Relaxed structures: P-3m1 BaMg2P2(10-11) on I-42d CuInSe2(101)

3 cells of BaMg2P2(10-11) on 3 of CuInSe2(101), with [1-10-1] along [1-3-1]; the film is strained by +2.5% and −0.6% in the plane and −0.2% along its normal. The learned potential PET-MAD placed the film on the substrate, for up to three pairs of terminations. DFT then relaxed up to 6 Å on each side of the interface, with the rest of the substrate held and the rest of the film rigid, and the same atoms of each slab alone.

The interface (21 Ba, 30 Cu, 30 In, 42 Mg, 42 P and 60 Se atoms), relaxed in r2SCAN+rVV10:
225
Lattice="8.6791 6.4874 0 -8.6791 6.4874 0 0 0 61.44" pbc="T T F"
Se -4.401 5.8 6.622
Se 1.385 5.8 6.622
Se 7.171 5.8 6.622
Se -1.185 3.359 7.79
Se -4.078 9.846 7.79
Se 1.708 9.846 7.79
In -5.349 7.661 7.997
In 0.437 7.661 7.997
In 6.223 7.661 7.997
In -2.87 5.156 8.564
In 2.916 5.156 8.564
In 0.023 11.643 8.564
Se -7.359 7.267 9.525
Se -1.573 7.267 9.525
Se 4.214 7.267 9.525
Cu -0.144 2.715 9.847
Cu -3.037 9.202 9.847
Cu 2.749 9.202 9.847
Se -4.494 4.567 10.559
Se 1.292 4.567 10.559
Se -1.601 11.055 10.559
Cu -5.768 6.517 11.188
Cu 0.018 6.517 11.188
Cu 5.804 6.517 11.188
Se -1.458 1.921 11.716
Se -4.351 8.408 11.716
Se 1.434 8.408 11.716
In -2.893 3.944 12.511
In 2.893 3.944 12.511
In 0 10.431 12.511
Se -7.058 5.888 13.158
Se -1.272 5.888 13.158
Se 4.514 5.888 13.158
In 0 1.345 13.805
In -2.893 7.833 13.805
In 2.893 7.833 13.805
Se -4.34 3.368 14.609
Se 1.446 3.368 14.609
Se -1.446 9.855 14.609
Cu -5.786 5.234 15.1
Cu 0 5.234 15.1
Cu 5.786 5.234 15.1
Se -4.514 7.178 15.747
Se 1.272 7.178 15.747
Se 7.058 7.178 15.747
Cu -2.893 2.635 16.395
Cu 2.893 2.635 16.395
Cu 0 9.123 16.395
Se -1.447 4.502 16.886
Se 4.34 4.502 16.886
Se 1.446 10.989 16.886
In 0 0.037 17.689
In -2.893 6.524 17.689
In 2.893 6.524 17.689
Se 1.621 1.981 18.337
Se -1.272 8.469 18.337
Se 4.514 8.469 18.337
In 0 3.926 18.984
In -2.893 10.413 18.984
In 2.893 10.413 18.984
Se -4.34 5.948 19.788
Se 1.447 5.948 19.788
Se 7.233 5.948 19.788
Cu -5.786 7.814 20.279
Cu 0 7.814 20.279
Cu 5.786 7.814 20.279
Se -1.621 3.271 20.926
Se 4.165 3.271 20.926
Se 1.272 9.759 20.926
Cu -2.893 5.216 21.573
Cu 2.893 5.216 21.573
Cu 0 11.703 21.573
Se -7.233 7.082 22.064
Se -1.446 7.082 22.064
Se 4.339 7.082 22.064
In 0 2.617 22.868
In -2.893 9.104 22.868
In 2.893 9.104 22.868
Se -4.165 4.561 23.515
Se 1.621 4.561 23.515
Se -1.272 11.049 23.515
In -5.786 6.506 24.163
In 0 6.506 24.163
In 5.786 6.506 24.163
Se -1.446 2.041 24.967
Se -4.339 8.528 24.967
Se 1.447 8.528 24.967
Cu -2.893 3.907 25.458
Cu 2.893 3.907 25.458
Cu 0 10.395 25.458
Se -7.407 5.852 26.105
Se -1.621 5.852 26.105
Se 4.165 5.851 26.105
Cu -2.888 7.783 26.716
Cu 2.93 7.816 26.73
Cu 0.005 1.308 26.761
Se -1.53 9.72 27.134
Se 1.441 3.193 27.221
Se 4.374 9.666 27.26
In -5.842 5.121 28.095
In -0.044 5.159 28.079
In 5.767 5.23 28.078
Se -4.213 7.09 28.575
Se 1.515 7.176 28.576
Se 7.366 7.197 28.706
In -0.085 9.141 29.204
In 2.906 2.617 29.309
In -2.935 2.661 29.447
Cu -2.525 6.451 30.063
Se 4.295 4.734 30.219
Cu -8.336 6.595 30.207
Cu 3.153 6.792 30.175
Se -1.288 4.514 30.314
Se 1.416 10.979 30.272
Se -1.806 8.516 30.945
Se 1.852 1.51 31.346
Se 4.103 8.582 31.319
Cu -2.687 10.644 31.807
Cu 1.918 9.286 32.077
Cu 1.469 3.469 32.429
Mg -0.882 4.475 33.287
Mg 8.043 6.682 33.291
Mg -0.819 8.732 33.291
Ba 4.227 6.607 33.832
P -1.921 2.276 33.932
Ba -4.483 4.433 33.902
Ba -4.535 8.644 33.905
P -1.968 11.007 33.878
P -2.057 6.585 33.998
P 1.578 8.782 34.223
P 1.61 4.513 34.305
P -7.022 6.571 34.407
Mg 0.312 6.623 35.105
Mg 0.421 10.949 35.103
Mg 0.4 2.277 35.155
Mg -2.465 2.274 36.455
Mg -2.523 6.581 36.503
Mg -2.528 10.938 36.471
P -3.772 4.416 37.218
P 4.91 6.611 37.196
P -3.775 8.77 37.197
Ba 2.435 4.447 37.429
Ba 2.44 8.765 37.407
Ba -6.258 6.597 37.457
P -0.096 6.61 37.647
P -0.145 10.91 37.625
P -0.095 2.288 37.685
Mg -1.383 4.437 38.404
Mg 7.296 6.599 38.404
Mg -1.383 8.762 38.404
Mg -4.224 4.445 39.818
Mg 4.455 6.608 39.818
Mg -4.224 8.77 39.818
P 3.191 4.441 40.605
P -5.488 6.603 40.605
P 3.191 8.766 40.605
Ba 0.677 2.274 40.793
Ba 0.677 6.599 40.793
Ba 0.677 10.924 40.793
P -1.84 4.437 40.982
P 6.839 6.6 40.982
P -1.84 8.762 40.982
Mg 5.577 4.437 41.771
Mg -3.103 6.599 41.771
Mg 5.576 8.762 41.771
Mg 2.736 4.445 43.186
Mg -5.944 6.608 43.186
Mg 2.736 8.77 43.186
P 1.471 2.278 43.973
P 1.472 6.603 43.973
P 1.471 10.928 43.973
Ba -1.043 4.436 44.16
Ba 7.636 6.599 44.16
Ba -1.043 8.761 44.16
P 5.119 4.437 44.349
P -3.56 6.6 44.349
P 5.12 8.762 44.349
Mg -4.822 4.437 45.139
Mg 3.857 6.599 45.139
Mg -4.822 8.762 45.139
Mg 1.016 2.283 46.554
Mg 1.016 6.608 46.554
Mg 1.016 10.933 46.554
P -0.248 4.441 47.34
P 8.431 6.603 47.34
P -0.248 8.766 47.34
Ba -2.763 2.274 47.528
Ba 5.916 4.436 47.528
Ba -2.763 6.599 47.528
P -5.279 4.437 47.717
P 3.4 6.6 47.717
P -5.279 8.762 47.717
Mg 2.137 4.437 48.507
Mg -6.542 6.599 48.507
Mg 2.137 8.762 48.507
Mg -0.704 4.445 49.921
Mg 7.975 6.608 49.921
Mg -0.704 8.77 49.921
P -1.966 2.282 50.664
P -1.966 6.607 50.664
P -1.966 10.932 50.664
Ba -4.492 4.439 50.879
Ba 4.187 6.602 50.879
Ba -4.492 8.764 50.879
P 1.675 4.442 51.124
P -7.005 6.605 51.124
P 1.674 8.768 51.124
Mg 0.395 2.281 51.881
Mg 0.395 6.606 51.881
Mg 0.395 10.931 51.881
Mg -2.525 2.283 53.192
Mg -2.525 6.608 53.192
Mg -2.525 10.933 53.192
P -3.711 4.444 54.026
P 4.968 6.606 54.026
P -3.711 8.769 54.026
Ba 2.497 4.443 54.332
Ba -6.182 6.605 54.332
Ba 2.497 8.768 54.332
P -0.057 2.283 54.455
P -0.057 6.608 54.455
P -0.057 10.933 54.455
Mg -1.301 4.447 54.842
Mg 7.378 6.609 54.842
Mg -1.301 8.772 54.842

The strained slab of P-3m1 BaMg2P2(10-11) alone (21 Ba, 42 Mg and 42 P atoms), relaxed in r2SCAN+rVV10:
105
Lattice="8.6791 6.4874 0 -8.6791 6.4874 0 0 0 34.56" pbc="T T F"
Mg -0.772 4.441 6.599
Mg 7.906 6.605 6.602
Mg -0.773 8.767 6.6
P -2.014 2.278 6.989
P -2.012 6.603 6.99
P -2.013 10.927 6.99
Ba -4.566 4.437 7.109
Ba 4.11 6.599 7.107
Ba -4.565 8.763 7.109
P 1.641 4.439 7.415
P -7.038 6.602 7.418
P 1.641 8.763 7.414
Mg 0.452 10.928 8.25
Mg 0.455 2.279 8.251
Mg 0.452 6.603 8.25
Mg -2.466 2.274 9.562
Mg -2.466 6.599 9.562
Mg -2.466 10.924 9.562
P -3.747 4.438 10.319
P 4.932 6.6 10.318
P -3.746 8.762 10.319
Ba 2.423 4.436 10.564
Ba -6.258 6.599 10.561
Ba 2.422 8.761 10.563
P -0.104 2.274 10.779
P -0.105 6.599 10.779
P -0.105 10.924 10.78
Mg -1.367 4.435 11.522
Mg 7.312 6.597 11.522
Mg -1.367 8.76 11.522
Mg -4.208 4.443 12.937
Mg 4.471 6.606 12.937
Mg -4.208 8.768 12.937
P 3.207 4.439 13.723
P -5.472 6.601 13.723
P 3.207 8.764 13.723
Ba 0.692 2.272 13.911
Ba 0.693 6.597 13.911
Ba 0.692 10.922 13.911
P -1.824 4.436 14.1
P 6.855 6.598 14.1
P -1.824 8.761 14.1
Mg 5.592 4.435 14.89
Mg -3.087 6.597 14.89
Mg 5.592 8.76 14.89
Mg 2.752 4.443 16.304
Mg -5.928 6.606 16.304
Mg 2.752 8.768 16.304
P 1.487 2.276 17.091
P 1.487 6.601 17.091
P 1.487 10.926 17.091
Ba -1.027 4.435 17.279
Ba 7.652 6.597 17.279
Ba -1.027 8.76 17.279
P 5.135 4.436 17.468
P -3.544 6.598 17.468
P 5.135 8.761 17.468
Mg -4.806 4.435 18.258
Mg 3.873 6.597 18.258
Mg -4.806 8.76 18.258
Mg 1.032 2.281 19.672
Mg 1.032 6.606 19.672
Mg 1.032 10.931 19.672
P -0.232 4.439 20.459
P 8.447 6.601 20.459
P -0.232 8.764 20.459
Ba -2.747 2.272 20.647
Ba 5.932 4.435 20.647
Ba -2.747 6.597 20.647
P -5.263 4.436 20.836
P 3.416 6.598 20.836
P -5.263 8.761 20.836
Mg 2.153 4.435 21.625
Mg -6.526 6.597 21.625
Mg 2.153 8.76 21.625
Mg -0.688 4.443 23.04
Mg 7.991 6.606 23.04
Mg -0.688 8.768 23.04
P -1.95 2.28 23.782
P -1.95 6.605 23.782
P -1.95 10.93 23.782
Ba -4.476 4.438 23.998
Ba 4.203 6.6 23.998
Ba -4.476 8.762 23.998
P 1.69 4.441 24.243
P -6.989 6.603 24.243
P 1.69 8.766 24.243
Mg 0.411 2.279 24.999
Mg 0.411 6.604 24.999
Mg 0.411 10.929 24.999
Mg -2.509 2.281 26.31
Mg -2.509 6.606 26.31
Mg -2.509 10.931 26.31
P -3.695 4.442 27.145
P 4.984 6.605 27.145
P -3.695 8.767 27.145
Ba 2.513 4.441 27.451
Ba -6.166 6.604 27.451
Ba 2.513 8.766 27.451
P -0.041 2.281 27.573
P -0.041 6.606 27.573
P -0.041 10.931 27.573
Mg -1.285 4.445 27.96
Mg 7.394 6.608 27.96
Mg -1.285 8.77 27.96

The interface (21 Ba, 30 Cu, 30 In, 42 Mg, 42 P and 60 Se atoms), relaxed in r2SCAN+rVV10:
225
Lattice="8.6791 6.4874 0 -8.6791 6.4874 0 0 0 61.44" pbc="T T F"
Se 1.609 2.059 6.599
Se -1.284 8.546 6.599
Se 4.502 8.546 6.599
Cu 0.001 0.68 7.373
Cu -2.892 7.167 7.373
Cu 2.894 7.167 7.373
Cu 0.295 3.376 7.968
Cu -2.598 9.863 7.968
Cu 3.188 9.863 7.968
Se -4.482 5.729 8.147
Se 1.304 5.729 8.147
Se 7.09 5.729 8.147
In -5.903 7.874 8.791
In -0.117 7.874 8.791
In 5.669 7.874 8.791
Se -1.355 3.284 9.605
Se -4.248 9.772 9.605
Se 1.538 9.772 9.605
In -2.915 5.309 10.195
In 2.871 5.309 10.195
In -0.022 11.796 10.195
Se -7.224 7.289 10.997
Se -1.438 7.289 10.997
Se 4.348 7.289 10.997
Cu 0 2.654 11.489
Cu -2.893 9.141 11.489
Cu 2.893 9.141 11.489
Se -4.514 4.598 12.136
Se 1.272 4.598 12.136
Se -1.621 11.085 12.136
Cu -5.786 6.542 12.784
Cu 0 6.542 12.784
Cu 5.786 6.542 12.784
Se -1.446 1.922 13.275
Se -4.34 8.409 13.275
Se 1.446 8.409 13.275
In -2.893 3.944 14.078
In 2.893 3.944 14.078
In 0 10.431 14.078
Se -7.058 5.888 14.726
Se -1.272 5.888 14.726
Se 4.514 5.888 14.726
In 0 1.345 15.373
In -2.893 7.833 15.373
In 2.893 7.833 15.373
Se -4.34 3.368 16.177
Se 1.446 3.368 16.177
Se -1.446 9.855 16.177
Cu -5.786 5.234 16.668
Cu 0 5.234 16.668
Cu 5.786 5.234 16.668
Se -4.514 7.178 17.315
Se 1.272 7.178 17.315
Se 7.058 7.178 17.315
Cu -2.893 2.635 17.962
Cu 2.893 2.635 17.962
Cu 0 9.123 17.962
Se -1.447 4.502 18.453
Se 4.34 4.502 18.453
Se 1.446 10.989 18.453
In 0 0.037 19.257
In -2.893 6.524 19.257
In 2.893 6.524 19.257
Se 1.621 1.981 19.905
Se -1.272 8.469 19.905
Se 4.514 8.469 19.905
In 0 3.926 20.552
In -2.893 10.413 20.552
In 2.893 10.413 20.552
Se -4.34 5.948 21.356
Se 1.447 5.948 21.356
Se 7.233 5.948 21.356
Cu -5.786 7.814 21.847
Cu 0 7.814 21.847
Cu 5.786 7.814 21.847
Se -1.621 3.271 22.494
Se 4.165 3.271 22.494
Se 1.272 9.759 22.494
Cu -2.893 5.216 23.141
Cu 2.893 5.216 23.141
Cu 0 11.703 23.141
Se -7.233 7.082 23.632
Se -1.446 7.082 23.632
Se 4.339 7.082 23.632
In 0 2.617 24.436
In -2.893 9.104 24.436
In 2.893 9.104 24.436
Se -4.165 4.561 25.084
Se 1.621 4.561 25.084
Se -1.272 11.049 25.084
In -5.786 6.506 25.731
In 0 6.506 25.731
In 5.786 6.506 25.731
Se -1.423 2.022 26.549
Se 1.475 8.511 26.544
Se -4.409 8.551 26.515
Cu -2.936 3.841 27.069
Cu 2.855 3.954 27.113
Cu 0.001 10.372 27.072
Se -1.709 5.882 27.557
Se 4.139 5.939 27.648
Se -7.349 5.819 27.695
Cu 0.017 1.277 28.334
Cu -3.192 7.637 28.395
Cu 2.856 7.881 28.477
Se -1.726 9.592 28.592
Se 1.478 3.097 28.923
Se 4.439 9.623 28.976
In 0.096 5.261 29.317
In 5.853 5.274 29.51
In -5.611 5.283 29.625
In 0.555 9.332 29.724
Se 7.554 7.071 30.338
Se 1.605 7.073 30.382
Se -4.245 7.268 30.503
In -2.578 2.624 31.081
Se -1.58 4.971 31.215
In 2.697 2.652 31.3
Se 4.259 4.756 31.422
Se 1.502 10.897 31.511
Mg -3.565 5.034 33.287
Mg 4.909 6.779 33.276
Mg -3.413 9.329 33.271
Ba 0.138 0.36 33.671
P -2.57 2.579 33.699
Ba 0.182 4.975 33.898
P 2.636 2.661 33.968
P -2.332 7.152 34.008
Ba 0.243 9.169 33.991
P 6.405 4.887 34.131
P -5.9 4.933 34.389
P 2.641 6.979 34.409
Mg -4.706 7.069 35.099
Mg 3.856 9.159 35.067
Mg 3.963 4.888 35.188
Mg -1.879 2.677 36.492
Mg -1.865 7.073 36.505
Mg -1.811 11.349 36.581
P -0.595 0.569 37.225
P -0.627 4.85 37.183
P -0.567 9.19 37.284
Ba 1.833 2.69 37.423
Ba 1.909 11.373 37.432
Ba 1.89 7.029 37.477
P 4.455 9.189 37.625
P 4.399 4.829 37.699
P -4.278 7.072 37.667
Mg -2.988 4.867 38.425
Mg 5.691 7.03 38.425
Mg -2.988 9.192 38.425
Mg -0.147 0.55 39.839
Mg -0.147 4.876 39.839
Mg -0.147 9.2 39.839
P 1.117 2.709 40.626
P 1.117 7.033 40.626
P 1.117 11.358 40.626
Ba 3.631 4.867 40.814
Ba -5.048 7.029 40.814
Ba 3.631 9.192 40.814
P -2.531 4.868 41.003
P 6.148 7.03 41.003
P -2.531 9.193 41.003
Mg -1.269 2.705 41.792
Mg -1.269 7.03 41.792
Mg -1.269 11.354 41.792
Mg 1.572 2.713 43.207
Mg 1.572 7.038 43.207
Mg 1.572 11.363 43.207
P 2.836 4.871 43.994
P -5.843 7.033 43.994
P 2.836 9.196 43.994
Ba -3.328 4.867 44.182
Ba 5.351 7.029 44.182
Ba -3.328 9.192 44.182
P -0.812 2.705 44.371
P -0.812 7.03 44.371
P -0.812 11.355 44.371
Mg 0.451 0.542 45.16
Mg 0.451 4.867 45.16
Mg 0.451 9.192 45.16
Mg 3.292 4.875 46.575
Mg -5.387 7.038 46.575
Mg 3.292 9.2 46.575
P -4.123 4.871 47.361
P 4.556 7.033 47.361
P -4.123 9.196 47.361
Ba -1.608 2.704 47.549
Ba -1.608 7.029 47.549
Ba -1.608 11.354 47.549
P 0.908 4.868 47.738
P -7.771 7.03 47.738
P 0.908 9.193 47.738
Mg 2.171 2.705 48.528
Mg -6.508 4.867 48.528
Mg 2.171 7.03 48.528
Mg -3.667 4.875 49.942
Mg 5.012 7.038 49.942
Mg -3.667 9.2 49.942
P -2.405 2.712 50.685
P 6.274 4.875 50.685
P -2.405 7.037 50.685
Ba 0.121 0.545 50.9
Ba 0.121 4.87 50.9
Ba 0.121 9.195 50.9
P 2.633 2.71 51.146
P -6.046 4.873 51.146
P 2.633 7.035 51.146
Mg 3.912 4.874 51.902
Mg -4.767 7.036 51.902
Mg 3.912 9.199 51.902
Mg -1.846 2.713 53.213
Mg -1.847 7.038 53.213
Mg -1.846 11.363 53.213
P -0.66 0.549 54.048
P -0.66 4.874 54.048
P -0.66 9.199 54.048
Ba 1.811 2.711 54.353
Ba 1.811 7.036 54.353
Ba 1.811 11.361 54.353
P 4.365 4.875 54.476
P -4.314 7.038 54.476
P 4.365 9.2 54.476
Mg -3.07 4.877 54.863
Mg 5.609 7.04 54.863
Mg -3.07 9.202 54.863
